Relaxed crystal structures

TlIO3 (R3m), relaxed in r2SCANh:
{"group": "R3m", "cell": {"a": 6.324, "c": 8.035}, "sites": [["Tl", "3a", 0, 0, 0], ["I", "3a", 0, 0, 0.4887], ["O", "9b", 0.1872, 0.8128, 0.2602]]}

LuOI (P4/nmm), relaxed in r2SCANh:
{"group": "P4/nmm", "origin": 2, "cell": {"a": 3.862, "c": 9.499}, "sites": [["Lu", "2c", 0.25, 0.25, 0.1112], ["O", "2a", 0.75, 0.25, 0], ["I", "2c", 0.25, 0.25, 0.6892]]}

TlBrO3 (R3m), relaxed in r2SCANh:
{"group": "R3m", "cell": {"a": 6.144, "c": 8.143}, "sites": [["Tl", "3a", 0, 0, 0], ["Br", "3a", 0, 0, 0.5085], ["O", "9b", 0.1918, 0.8082, 0.2595]]}

LuOI (R-3m), relaxed in r2SCANh:
{"group": "R-3m", "cell": {"a": 3.841, "c": 32.502}, "sites": [["Lu", "6c", 0, 0, 0.3752], ["O", "6c", 0, 0, 0.3076], ["I", "6c", 0, 0, 0.1076]]}

Tl2O (R-3m), relaxed in r2SCANh:
{"group": "R-3m", "cell": {"a": 3.528, "c": 40.125}, "sites": [["Tl", "6c", 0, 0, 0.3709], ["Tl", "6c", 0, 0, 0.2042], ["O", "3a", 0, 0, 0], ["O", "3b", 0, 0, 0.5]]}

TlI (Cmcm), relaxed in r2SCANh:
{"group": "Cmcm", "cell": {"a": 4.675, "b": 13.112, "c": 5.256}, "sites": [["Tl", "4c", 0, 0.3905, 0.25], ["I", "4c", 0, 0.1361, 0.25]]}
